Relaxed structures from a DFT study of a C dangling bond (backed by three Si) near the interface of SiO2 on the polar faces of 4H-SiC (model 2)

They can include metastable forms and reference structures, such as a clean host or a free molecule. Learned potentials proposed many of the starting structures, and made any amorphous part.

A periodic cell (C91H7O62Si119, charge -1), relaxed in r2SCAN:
279
Lattice="11.0972 0 0 -0.4268 11.089 0 -0.5752 0.4311 25.8088" pbc="T T T"
C 1.589 0.627 0.676
C 9.683 1.325 0.654
C 3.685 2.872 0.698
C 8.822 4.26 0.727
C 5.819 5.075 0.709
C 2.789 5.801 0.721
C 7.074 10.177 0.684
C 4.122 10.984 0.694
C 6.685 2.067 0.769
C 0.701 3.568 0.815
C -0.18 6.507 0.772
C 7.959 7.255 0.769
C 4.963 7.996 0.76
C 1.959 8.741 0.775
C 10.1 9.479 0.776
Si 3.261 1.144 1.33
Si 0.3 1.89 1.309
Si 8.402 2.547 1.335
Si 5.392 3.314 1.313
Si 2.342 4.058 1.347
Si 7.557 5.52 1.334
Si 4.501 6.286 1.343
Si 3.68 9.229 1.307
Si 0.709 10.002 1.334
Si 8.815 10.709 1.291
Si 6.254 0.358 1.351
Si 10.553 4.74 1.369
Si 1.525 7.02 1.375
Si 9.661 7.752 1.367
Si 6.664 8.46 1.366
C 6.248 0.354 3.241
C 3.265 1.115 3.231
C 0.269 1.815 3.24
C 8.393 2.566 3.236
C 5.402 3.328 3.22
C 7.527 5.527 3.237
C 4.529 6.277 3.241
C 3.684 9.249 3.221
C 0.7 9.986 3.236
C 8.789 10.707 3.208
C 2.422 4.067 3.263
C 10.501 4.803 3.278
C 1.545 7.018 3.264
C 9.659 7.756 3.259
C 6.671 8.487 3.256
Si 6.68 2.09 3.849
Si 0.698 3.559 3.843
Si 10.087 9.487 3.847
Si 1.549 0.615 3.862
Si 9.67 1.337 3.852
Si 3.691 2.842 3.863
Si 8.809 4.296 3.867
Si 5.817 5.046 3.854
Si 2.828 5.779 3.874
Si -0.162 6.518 3.878
Si 7.955 7.253 3.865
Si 4.956 8.004 3.853
Si 1.974 8.752 3.855
Si 7.099 10.214 3.858
Si 4.108 10.966 3.855
C 9.664 1.345 5.75
C 6.669 2.093 5.746
C 4.955 8 5.746
C 10.091 9.487 5.745
C 7.1 10.223 5.747
C 4.108 10.965 5.75
C 1.556 0.614 5.763
C 3.689 2.828 5.765
C 0.699 3.562 5.761
C 8.801 4.293 5.762
C 5.814 5.04 5.751
C 2.827 5.782 5.765
C -0.151 6.524 5.768
C 7.955 7.253 5.754
C 1.975 8.75 5.751
Si 10.942 0.119 6.385
Si 7.956 0.869 6.366
Si 4.967 1.598 6.388
Si 1.978 2.338 6.393
Si 10.091 3.069 6.388
Si 7.095 3.814 6.39
Si 4.108 4.555 6.393
Si 1.123 5.286 6.396
Si 9.243 6.016 6.377
Si 6.24 6.763 6.367
Si 3.242 7.507 6.372
Si 0.269 8.25 6.383
Si 8.386 8.987 6.362
Si 5.386 9.728 6.362
Si 2.402 10.471 6.387
C 8.385 8.987 8.249
C 7.957 0.882 8.256
C 4.969 1.599 8.295
C 1.979 2.337 8.301
C 10.09 3.071 8.297
C 7.094 3.819 8.299
C 4.107 4.557 8.301
C 1.126 5.288 8.306
C 9.253 6.009 8.265
C 6.241 6.761 8.26
C 3.23 7.503 8.259
C 0.267 8.249 8.287
C 5.385 9.725 8.252
C 2.401 10.47 8.292
C -0.587 11.206 8.292
Si 7.974 7.241 8.834
Si 4.934 7.986 8.842
Si 7.104 10.244 8.827
Si 1.545 0.613 8.919
Si 9.659 1.352 8.916
Si 6.677 2.095 8.919
Si 3.687 2.831 8.924
Si 0.698 3.566 8.93
Si 8.807 4.299 8.92
Si 5.811 5.049 8.922
Si 2.827 5.789 8.93
Si -0.151 6.522 8.92
Si 1.973 8.742 8.908
Si 10.082 9.477 8.903
Si 4.115 10.956 8.9
C 7.981 7.232 10.685
C 4.923 7.974 10.7
C 7.109 10.25 10.676
C 1.54 0.614 10.819
C 9.657 1.348 10.824
C 6.683 2.091 10.829
C 3.687 2.832 10.823
C 0.695 3.571 10.832
C 8.801 4.303 10.826
C 5.808 5.046 10.834
C 2.826 5.795 10.847
C -0.15 6.528 10.829
C 1.981 8.746 10.804
C 10.082 9.472 10.802
C 4.121 10.953 10.794
Si 6.67 8.487 11.117
Si 6.271 0.344 11.407
Si 3.26 1.096 11.424
Si 7.521 5.561 11.422
Si 9.637 7.743 11.423
Si 3.706 9.215 11.412
Si 0.699 9.968 11.436
Si 8.785 10.697 11.407
Si 0.259 1.852 11.47
Si 8.389 2.578 11.485
Si 5.397 3.31 11.473
Si 2.404 4.065 11.471
Si 10.506 4.803 11.456
Si 4.535 6.289 11.473
Si 1.555 7.044 11.482
C 6.665 8.477 12.844
C 6.298 0.313 13.32
C 3.269 1.083 13.309
C 7.504 5.593 13.324
C 3.753 9.211 13.322
C 0.702 9.966 13.336
C 8.765 10.661 13.309
C 0.242 1.862 13.4
C 8.401 2.579 13.434
C 5.403 3.287 13.4
C 2.408 4.069 13.376
C 10.494 4.818 13.351
C 1.553 7.084 13.409
C 9.605 7.744 13.361
C 4.546 6.299 13.467
Si 7.045 9.974 13.84
Si 1.543 0.615 13.923
Si 7.776 7.426 13.858
Si 5.201 8.067 13.882
Si 10.074 9.455 13.883
Si 4.162 10.947 13.854
Si 9.647 1.261 14.016
Si 6.7 2.022 13.996
Si 3.671 2.795 13.961
Si 0.678 3.607 14.003
Si 8.779 4.369 13.974
Si 5.837 5.037 13.97
Si 2.8 5.812 14.044
Si -0.182 6.547 13.967
Si 2.048 8.831 14.025
C 6.68 8.503 15.164
H 1.512 0.613 15.39
O 9.98 9.429 15.517
O 4.256 10.895 15.486
O 9.722 0.908 15.65
O 6.763 1.884 15.629
O 3.592 2.672 15.587
O 0.684 3.871 15.649
O 8.622 4.528 15.617
O 6.012 5.032 15.608
O -0.057 6.417 15.606
O 2.501 5.756 15.688
O 2.232 9.226 15.665
H 6.696 8.516 16.249
Si 1.006 5.365 16.27
Si 3.178 10.27 16.518
Si 9.598 10.625 16.51
Si 7.323 4.827 16.55
Si 3.566 2.038 17.064
O 2.924 0.526 17.166
Si 6.59 2.121 17.218
O 7.532 6.088 17.516
O 8.328 10.207 17.451
O -0.245 10.79 17.51
O 5.061 1.918 17.645
O 7.055 3.618 17.565
O 4.041 9.546 17.665
O 0.834 5.479 17.866
O 2.764 3.093 17.996
O 7.504 1.218 18.159
O 5.792 7.724 18.463
Si 7.922 11.095 18.759
O 0.75 1.815 18.876
Si 6.909 6.646 18.895
Si 4.49 8.58 18.86
Si 0.172 0.356 18.981
O 3.279 7.555 19.08
Si 1.929 2.775 19.348
O 9.727 0.455 19.473
Si 0.546 5.407 19.464
O 8.108 7.459 19.582
O 6.339 5.501 19.917
O 10.11 5.767 19.863
O -0.499 8.355 19.932
O 7.051 10.388 19.906
O 1.09 3.99 19.977
O 0.671 10.64 20.039
O 3.781 5.248 20.292
O 1.411 6.441 20.346
Si 9.507 7.215 20.317
O 4.758 9.346 20.263
O 5.309 0.813 20.358
O 2.932 2.117 20.416
Si 2.992 6.652 20.378
Si 5.69 10.57 20.764
Si 5.223 4.848 20.915
Si 0.186 9.42 20.961
Si 4.358 1.864 21.127
O 5.229 3.238 21.078
O 3.49 7.399 21.711
O 9.181 7.43 21.891
O 1.38 8.834 21.854
O 10.114 9.883 21.984
O 6.019 10.636 22.347
O 5.363 5.44 22.417
O 3.997 1.209 22.562
Si 2.704 8.416 22.677
Si 9.326 8.754 22.829
O 3.539 9.737 23.07
O 7.958 9.365 23.378
Si 6.993 10.636 23.645
Si 3.088 11.189 23.634
O 8.163 0.974 23.771
Si 5.496 4.718 23.859
O 1.476 11.059 23.869
O 4.576 3.384 24.042
O 7.012 4.225 23.966
O -0.416 1.146 24.08
O 1.929 2.473 24.097
O 2.697 4.942 24.054
O 2.496 7.634 24.066
O 10.194 8.315 24.113
O 9.325 3.358 24.155
O 8.969 6.009 24.211
O 0.465 6.095 24.173
Si 1.093 1.175 24.63
Si 9.293 1.808 24.6
Si 3.057 3.477 24.664
Si 8.402 4.575 24.697
Si 1.988 6.226 24.698
Si 10.262 6.825 24.758
O 4.157 0.537 25.055
O 5.207 5.788 25.06
O 6.24 10.372 25.052
H 6.104 2.443 25.485
H 7.363 7.712 25.482
H 4.421 8.411 25.474
H 1.352 9.158 25.491
H 9.555 9.869 25.494

A periodic cell (C91H7O62Si119, net moment 1 μB), relaxed in r2SCAN:
279
Lattice="11.0972 0 0 -0.4268 11.089 0 -0.5752 0.4311 25.8088" pbc="T T T"
C 1.588 0.622 0.668
C 9.677 1.32 0.653
C 3.688 2.869 0.689
C 8.814 4.264 0.726
C 5.819 5.071 0.697
C 2.791 5.803 0.712
C 4.961 7.998 0.746
C 7.07 10.179 0.674
C 4.119 10.987 0.687
C 6.685 2.065 0.763
C -0.189 6.513 0.768
C 7.954 7.257 0.764
C 1.958 8.739 0.766
C 10.097 9.478 0.768
C 0.696 3.565 0.948
Si 3.263 1.139 1.332
Si 0.278 1.814 1.331
Si 8.394 2.546 1.34
Si 5.4 3.314 1.312
Si 7.545 5.528 1.337
Si 4.509 6.292 1.333
Si 3.679 9.23 1.302
Si 0.706 9.99 1.331
Si 8.805 10.699 1.291
Si 6.252 0.356 1.35
Si 2.414 4.079 1.367
Si 10.494 4.794 1.399
Si 1.524 7.025 1.375
Si 9.65 7.761 1.368
Si 6.66 8.464 1.361
C 6.246 0.354 3.237
C 3.263 1.115 3.227
C 0.269 1.826 3.239
C 8.388 2.567 3.235
C 5.397 3.328 3.215
C 7.525 5.528 3.235
C 4.527 6.276 3.231
C 6.668 8.488 3.249
C 3.682 9.25 3.213
C 0.697 9.989 3.23
C 8.787 10.708 3.204
C 2.411 4.065 3.262
C 10.503 4.8 3.283
C 1.543 7.02 3.258
C 9.656 7.757 3.256
Si 1.555 0.611 3.868
Si 9.657 1.335 3.858
Si 6.674 2.087 3.853
Si 3.694 2.835 3.868
Si 0.695 3.56 3.873
Si 8.796 4.293 3.876
Si 5.814 5.047 3.857
Si 2.827 5.79 3.877
Si -0.162 6.53 3.886
Si 7.951 7.256 3.869
Si 4.955 8.006 3.853
Si 1.974 8.756 3.857
Si 10.084 9.488 3.852
Si 7.095 10.213 3.86
Si 4.109 10.963 3.857
C 9.663 1.346 5.746
C 6.666 2.094 5.743
C 5.811 5.041 5.747
C 4.953 8.001 5.74
C 1.972 8.75 5.746
C 10.088 9.488 5.742
C 7.098 10.224 5.743
C 4.105 10.966 5.746
C 1.552 0.615 5.759
C 3.686 2.83 5.76
C 0.696 3.563 5.765
C 8.8 4.295 5.76
C 2.825 5.781 5.76
C -0.154 6.524 5.765
C 7.952 7.254 5.751
Si 10.939 0.118 6.39
Si 7.953 0.868 6.369
Si 4.965 1.598 6.391
Si 1.978 2.337 6.4
Si 10.086 3.069 6.395
Si 7.091 3.815 6.394
Si 4.108 4.556 6.397
Si 1.122 5.29 6.402
Si 9.239 6.018 6.381
Si 6.237 6.765 6.37
Si 3.241 7.509 6.374
Si 0.267 8.253 6.387
Si 8.383 8.988 6.365
Si 5.383 9.728 6.364
Si 2.401 10.47 6.39
C 8.383 8.988 8.247
C 5.382 9.726 8.249
C 7.955 0.883 8.253
C 4.967 1.6 8.292
C 1.977 2.337 8.299
C 10.088 3.072 8.296
C 7.092 3.819 8.296
C 4.105 4.557 8.299
C 1.124 5.289 8.304
C 9.252 6.01 8.263
C 6.239 6.762 8.257
C 3.228 7.503 8.256
C 0.265 8.249 8.285
C 2.398 10.47 8.288
C -0.589 11.207 8.289
Si 7.972 7.242 8.837
Si 4.932 7.987 8.845
Si 7.102 10.244 8.829
Si 1.543 0.613 8.923
Si 9.657 1.352 8.92
Si 6.675 2.095 8.922
Si 3.685 2.832 8.928
Si 0.696 3.566 8.934
Si 8.805 4.301 8.924
Si 5.809 5.05 8.926
Si 2.826 5.79 8.935
Si -0.153 6.523 8.924
Si 1.972 8.742 8.911
Si 10.08 9.477 8.906
Si 4.113 10.956 8.903
C 7.98 7.232 10.684
C 4.921 7.975 10.698
C 7.106 10.251 10.674
C 1.538 0.615 10.818
C 9.655 1.349 10.822
C 6.681 2.091 10.826
C 3.686 2.833 10.822
C 0.694 3.571 10.83
C 8.8 4.303 10.824
C 5.806 5.047 10.832
C 2.824 5.796 10.846
C -0.151 6.528 10.827
C 1.98 8.747 10.802
C 10.081 9.472 10.8
C 4.119 10.953 10.793
Si 6.668 8.488 11.118
Si 6.269 0.345 11.409
Si 3.258 1.097 11.426
Si 7.519 5.561 11.424
Si 9.636 7.744 11.425
Si 3.704 9.216 11.414
Si 0.698 9.968 11.438
Si 8.783 10.697 11.407
Si 0.257 1.853 11.473
Si 8.387 2.578 11.486
Si 5.395 3.311 11.475
Si 2.403 4.066 11.474
Si 10.505 4.804 11.459
Si 4.533 6.29 11.477
Si 1.553 7.045 11.485
C 6.664 8.477 12.844
C 6.296 0.314 13.319
C 3.268 1.084 13.309
C 10.493 4.818 13.35
C 7.503 5.593 13.323
C 3.752 9.212 13.322
C 0.701 9.966 13.334
C 8.764 10.661 13.305
C 0.241 1.863 13.398
C 8.398 2.58 13.43
C 5.402 3.287 13.398
C 2.407 4.07 13.376
C 1.552 7.085 13.409
C 9.604 7.743 13.359
C 4.545 6.299 13.467
Si 7.043 9.974 13.84
Si 1.541 0.615 13.924
Si 7.775 7.427 13.858
Si 5.2 8.067 13.883
Si 10.072 9.455 13.881
Si 4.161 10.947 13.858
Si 9.644 1.262 14.012
Si 6.698 2.022 13.997
Si 3.671 2.796 13.962
Si 0.677 3.607 14.006
Si 8.778 4.369 13.973
Si 5.837 5.037 13.972
Si 2.798 5.812 14.047
Si -0.183 6.548 13.969
Si 2.047 8.832 14.028
C 6.679 8.504 15.163
H 1.51 0.615 15.39
O 9.978 9.429 15.513
O 4.255 10.892 15.488
O 9.713 0.91 15.643
O 6.76 1.885 15.628
O 3.594 2.673 15.587
O 8.624 4.525 15.614
O 6.014 5.031 15.608
O -0.058 6.418 15.608
O 0.684 3.873 15.651
O 2.5 5.758 15.69
O 2.229 9.228 15.666
H 6.697 8.518 16.248
Si 1.006 5.367 16.274
Si 7.327 4.824 16.549
Si 3.175 10.272 16.522
Si 9.594 10.628 16.502
Si 3.568 2.041 17.064
O 2.924 0.53 17.167
Si 6.591 2.121 17.218
O 8.331 10.206 17.448
O 7.541 6.087 17.511
O -0.245 10.806 17.493
O 5.062 1.92 17.648
O 7.059 3.617 17.565
O 4.032 9.544 17.674
O 0.836 5.482 17.872
O 2.771 3.1 17.997
O 7.5 1.214 18.16
O 5.795 7.723 18.456
Si 7.926 11.095 18.752
O 0.743 1.836 18.867
Si 6.912 6.644 18.886
Si 4.493 8.575 18.859
Si 0.172 0.374 18.961
O 3.288 7.546 19.093
Si 1.931 2.781 19.344
O 9.73 0.459 19.466
Si 0.552 5.411 19.47
O 8.106 7.456 19.584
O 6.341 5.495 19.905
O 10.116 5.774 19.877
O -0.498 8.364 19.924
O 7.064 10.379 19.904
O 1.102 3.996 19.987
O 0.679 10.656 20.01
O 3.783 5.237 20.307
Si 9.508 7.223 20.312
O 4.766 9.332 20.269
O 5.318 0.799 20.364
O 2.932 2.108 20.411
O 1.416 6.442 20.361
Si 2.998 6.643 20.387
Si 5.703 10.556 20.757
Si 5.234 4.835 20.902
Si 0.203 9.437 20.93
Si 4.36 1.853 21.113
O 5.234 3.226 21.079
O 3.499 7.38 21.731
O 1.415 8.866 21.809
O 9.181 7.454 21.889
O 10.152 9.899 21.982
O 6.041 10.611 22.345
O 5.395 5.422 22.41
O 3.995 1.197 22.556
Si 2.701 8.415 22.663
Si 9.363 8.773 22.822
O 3.549 9.712 23.111
O 8.027 9.411 23.427
Si 7.008 10.65 23.641
Si 3.099 11.179 23.628
O 8.143 1.015 23.769
Si 5.515 4.695 23.843
O 1.483 11.062 23.861
O 4.584 3.367 24.032
O 7.028 4.175 23.962
O 2.4 7.629 24.039
O -0.424 1.138 24.081
O 1.894 2.497 24.118
O 2.715 4.942 24.052
O 10.254 8.294 24.087
O 9.388 3.385 24.221
O 8.943 6.023 24.212
O 0.433 5.978 24.254
Si 1.091 1.164 24.616
Si 9.291 1.811 24.596
Si 3.071 3.47 24.648
Si 8.397 4.582 24.695
Si 1.976 6.213 24.687
Si 10.253 6.818 24.75
O 5.235 5.767 25.048
O 6.241 10.387 25.044
O 4.149 0.557 25.053
H 6.107 2.438 25.479
H 7.359 7.712 25.476
H 4.422 8.42 25.459
H 1.349 9.154 25.481
H 9.547 9.866 25.485

A periodic cell (C91H7O62Si119, charge +1), relaxed in r2SCAN:
279
Lattice="11.0972 0 0 -0.4268 11.089 0 -0.5752 0.4311 25.8088" pbc="T T T"
C 1.584 0.609 0.667
C 9.668 1.307 0.656
C 3.681 2.855 0.688
C 8.807 4.249 0.73
C 5.814 5.056 0.691
C 2.784 5.792 0.711
C 4.954 7.986 0.739
C 7.062 10.166 0.667
C 4.113 10.974 0.681
C 6.678 2.051 0.761
C -0.195 6.502 0.771
C 7.948 7.244 0.762
C 1.953 8.727 0.762
C 10.091 9.466 0.765
C 0.689 3.549 1.067
Si 6.246 0.342 1.349
Si 3.259 1.124 1.332
Si 0.265 1.773 1.332
Si 8.384 2.532 1.343
Si 5.398 3.301 1.311
Si 7.535 5.519 1.337
Si 4.508 6.281 1.33
Si 3.674 9.217 1.299
Si 0.7 9.973 1.33
Si 8.796 10.681 1.291
Si 2.435 4.074 1.37
Si 10.467 4.8 1.407
Si 1.518 7.015 1.375
Si 9.64 7.752 1.368
Si 6.654 8.451 1.358
C 6.24 0.341 3.235
C 3.259 1.101 3.226
C 8.377 2.555 3.236
C 5.39 3.316 3.212
C 7.517 5.516 3.234
C 4.521 6.265 3.227
C 6.662 8.475 3.245
C 3.677 9.238 3.209
C 0.69 9.978 3.228
C 8.78 10.696 3.202
C 0.263 1.823 3.255
C 2.397 4.053 3.277
C 10.5 4.786 3.302
C 1.537 7.012 3.258
C 9.649 7.747 3.255
Si 1.557 0.593 3.869
Si 9.639 1.321 3.859
Si 6.663 2.073 3.855
Si 3.694 2.815 3.87
Si 0.688 3.551 3.893
Si 8.778 4.279 3.879
Si 5.805 5.035 3.859
Si 2.823 5.79 3.878
Si -0.167 6.53 3.889
Si 7.942 7.246 3.871
Si 4.95 7.995 3.853
Si 1.97 8.748 3.858
Si 10.077 9.478 3.855
Si 7.087 10.2 3.861
Si 4.106 10.948 3.858
C 9.659 1.335 5.746
C 6.66 2.082 5.742
C 5.804 5.029 5.745
C 4.947 7.989 5.737
C 1.966 8.739 5.744
C 10.082 9.477 5.74
C 7.092 10.211 5.742
C 4.099 10.954 5.744
C 1.544 0.605 5.758
C 3.678 2.82 5.761
C 0.69 3.553 5.775
C 8.795 4.285 5.761
C 2.819 5.768 5.759
C -0.162 6.511 5.767
C 7.945 7.243 5.75
Si 7.944 0.855 6.37
Si 4.96 1.585 6.394
Si 1.972 2.325 6.406
Si 10.078 3.058 6.401
Si 7.082 3.803 6.397
Si 4.103 4.545 6.401
Si 1.116 5.28 6.409
Si 9.23 6.009 6.385
Si 6.231 6.754 6.372
Si 3.237 7.5 6.375
Si 0.261 8.245 6.389
Si 8.376 8.976 6.367
Si 5.378 9.716 6.366
Si 2.397 10.458 6.392
Si 10.506 11.195 6.393
C 8.377 8.976 8.246
C 5.376 9.714 8.248
C 7.95 0.872 8.251
C 4.96 1.589 8.291
C 1.972 2.325 8.301
C 10.081 3.06 8.298
C 7.086 3.809 8.295
C 4.099 4.546 8.299
C 1.119 5.279 8.306
C 9.245 5.998 8.264
C 6.233 6.751 8.256
C 3.222 7.491 8.254
C 0.259 8.238 8.284
C 2.392 10.459 8.287
C -0.594 11.196 8.289
Si 7.965 7.231 8.84
Si 4.926 7.975 8.847
Si 7.096 10.232 8.831
Si 1.537 0.6 8.927
Si 9.651 1.34 8.924
Si 6.67 2.084 8.925
Si 3.68 2.821 8.933
Si 0.69 3.555 8.938
Si 8.798 4.29 8.928
Si 5.803 5.04 8.93
Si 2.821 5.779 8.94
Si -0.16 6.513 8.928
Si 1.965 8.73 8.913
Si 10.073 9.465 8.909
Si 4.108 10.944 8.906
C 7.975 7.22 10.685
C 4.915 7.963 10.698
C 7.101 10.24 10.673
C 1.533 0.603 10.818
C 9.65 1.337 10.822
C 6.676 2.079 10.825
C 3.681 2.821 10.822
C 0.689 3.559 10.83
C 8.794 4.291 10.824
C 5.801 5.035 10.833
C 2.82 5.784 10.847
C -0.156 6.517 10.827
C 1.975 8.735 10.802
C 10.076 9.46 10.799
C 4.114 10.941 10.792
Si 6.661 8.477 11.12
Si 6.263 0.333 11.412
Si 3.253 1.085 11.43
Si 7.513 5.55 11.428
Si 9.63 7.732 11.43
Si 3.699 9.204 11.418
Si 0.692 9.957 11.441
Si 8.777 10.685 11.41
Si 0.252 1.841 11.477
Si 8.382 2.566 11.49
Si 5.39 3.3 11.479
Si 2.398 4.054 11.478
Si 10.499 4.793 11.462
Si 4.528 6.278 11.482
Si 1.548 7.033 11.489
C 6.66 8.463 12.844
C 6.292 0.3 13.32
C 3.264 1.07 13.311
C 10.489 4.806 13.35
C 7.499 5.581 13.324
C 3.748 9.198 13.322
C 0.697 9.954 13.334
C 8.759 10.648 13.304
C 0.237 1.851 13.399
C 8.394 2.566 13.43
C 5.398 3.274 13.399
C 2.402 4.057 13.377
C 1.548 7.072 13.41
C 9.6 7.731 13.359
C 4.541 6.286 13.468
Si 7.04 9.96 13.843
Si 1.538 0.602 13.928
Si 7.771 7.413 13.862
Si 5.196 8.053 13.887
Si 10.069 9.442 13.884
Si 4.157 10.933 13.863
Si 9.641 1.248 14.016
Si 6.695 2.009 14.002
Si 3.667 2.783 13.966
Si 0.673 3.595 14.011
Si 8.775 4.355 13.976
Si 5.834 5.023 13.977
Si -0.186 6.535 13.974
Si 2.043 8.819 14.032
Si 2.794 5.799 14.052
C 6.676 8.491 15.164
H 1.506 0.602 15.394
O 9.973 9.415 15.514
O 4.253 10.875 15.491
O 9.708 0.894 15.643
O 6.757 1.871 15.63
O 3.59 2.661 15.589
O 8.622 4.512 15.614
O 6.014 5.018 15.611
O -0.062 6.405 15.61
O 0.68 3.861 15.653
O 2.495 5.746 15.692
O 2.225 9.217 15.666
H 6.693 8.506 16.249
Si 1.001 5.354 16.28
Si 3.171 10.259 16.527
Si 9.591 10.613 16.505
Si 7.327 4.811 16.554
Si 3.565 2.03 17.069
O 2.92 0.519 17.167
Si 6.588 2.107 17.223
O 8.328 10.19 17.449
O 7.543 6.075 17.513
O -0.246 10.796 17.49
O 7.06 3.602 17.567
O 5.059 1.909 17.651
O 4.023 9.528 17.679
O 0.83 5.47 17.877
O 2.769 3.09 18
O 7.494 1.196 18.163
O 5.793 7.709 18.452
Si 7.924 11.079 18.754
O 0.738 1.828 18.864
Si 6.909 6.631 18.885
Si 4.49 8.556 18.861
Si 0.169 0.365 18.958
O 3.288 7.525 19.099
Si 1.926 2.771 19.345
O 9.729 0.445 19.467
Si 0.547 5.398 19.475
O 8.097 7.442 19.594
O 6.335 5.478 19.901
O 10.112 5.762 19.885
O -0.504 8.354 19.927
O 7.065 10.363 19.908
O 1.098 3.984 19.994
O 0.679 10.647 20.006
O 3.776 5.215 20.317
Si 9.503 7.212 20.314
O 4.765 9.312 20.273
O 5.314 0.779 20.367
O 2.927 2.094 20.413
O 1.412 6.429 20.368
Si 2.995 6.624 20.392
Si 5.702 10.536 20.755
Si 5.233 4.816 20.897
Si 0.202 9.429 20.924
Si 4.355 1.837 21.109
O 5.232 3.208 21.084
O 3.495 7.358 21.741
O 1.417 8.863 21.804
O 9.18 7.446 21.896
O 10.159 9.892 21.987
O 6.041 10.59 22.346
O 5.403 5.402 22.409
O 3.99 1.182 22.557
Si 2.694 8.399 22.659
Si 9.369 8.766 22.822
O 3.547 9.688 23.129
O 8.043 9.411 23.446
Si 7.006 10.638 23.638
Si 3.1 11.161 23.625
O 8.129 1.012 23.776
Si 5.516 4.676 23.837
O 1.482 11.048 23.867
O 4.581 3.349 24.037
O 7.027 4.144 23.973
O 2.365 7.615 24.036
O -0.432 1.119 24.085
O 1.877 2.492 24.126
O 2.714 4.929 24.052
O -0.834 8.275 24.087
O 9.403 3.379 24.244
O 8.929 6.013 24.217
O 0.416 5.928 24.284
Si 1.085 1.147 24.609
Si 9.284 1.797 24.592
Si 3.068 3.455 24.64
Si 8.392 4.569 24.694
Si 1.966 6.196 24.681
Si 10.244 6.802 24.746
O 5.236 5.749 25.045
O 6.233 10.376 25.043
O 4.142 0.551 25.054
H 6.103 2.424 25.477
H 7.353 7.699 25.474
H 4.417 8.41 25.453
H 1.341 9.139 25.477
H 9.539 9.852 25.482
